Relaxed crystal structures

Cs2Pt(CN)6 (Fm-3m), relaxed in r2SCAN+rVV10:
{"group": "Fm-3m", "cell": {"a": 10.943}, "sites": [["Cs", "8c", 0.25, 0.25, 0.25], ["Pt", "4b", 0.5, 0.5, 0.5], ["C", "24e", 0.317, 0, 0], ["N", "24e", 0.2111, 0, 0]]}

Li2MgC (Fm-3m), relaxed in r2SCAN+rVV10:
{"group": "Fm-3m", "cell": {"a": 5.41}, "sites": [["C", "4a", 0, 0, 0], ["Mg", "4b", 0.5, 0.5, 0.5], ["Li", "8c", 0.25, 0.25, 0.25]]}

Li2CaC (Fm-3m), relaxed in r2SCAN+rVV10:
{"group": "Fm-3m", "cell": {"a": 5.746}, "sites": [["C", "4a", 0, 0, 0], ["Ca", "4b", 0.5, 0.5, 0.5], ["Li", "8c", 0.25, 0.25, 0.25]]}

Na2CaC (Fm-3m), relaxed in r2SCAN+rVV10:
{"group": "Fm-3m", "cell": {"a": 6.466}, "sites": [["C", "4a", 0, 0, 0], ["Ca", "4b", 0.5, 0.5, 0.5], ["Na", "8c", 0.25, 0.25, 0.25]]}

Na2SrC (Fm-3m), relaxed in r2SCAN+rVV10:
{"group": "Fm-3m", "cell": {"a": 6.682}, "sites": [["C", "4a", 0, 0, 0], ["Sr", "4b", 0.5, 0.5, 0.5], ["Na", "8c", 0.25, 0.25, 0.25]]}

ZnPt(CN)6 (Fm-3m), relaxed in r2SCAN+rVV10:
{"group": "Fm-3m", "cell": {"a": 10.549}, "sites": [["Zn", "4a", 0, 0, 0], ["Pt", "4b", 0.5, 0.5, 0.5], ["C", "24e", 0.3097, 0, 0], ["N", "24e", 0.2007, 0, 0]]}

MgPt(CN)6 (Fm-3m), relaxed in r2SCAN+rVV10:
{"group": "Fm-3m", "cell": {"a": 10.605}, "sites": [["Mg", "4a", 0, 0, 0], ["Pt", "4b", 0.5, 0.5, 0.5], ["C", "24e", 0.3108, 0, 0], ["N", "24e", 0.2023, 0, 0]]}

Cs2MgRu(CN)6 (Fm-3m), relaxed in r2SCAN+rVV10:
{"group": "Fm-3m", "cell": {"a": 10.592}, "sites": [["Cs", "8c", 0.25, 0.25, 0.25], ["Mg", "4a", 0, 0, 0], ["Ru", "4b", 0.5, 0.5, 0.5], ["C", "24e", 0.3107, 0, 0], ["N", "24e", 0.2006, 0, 0]]}
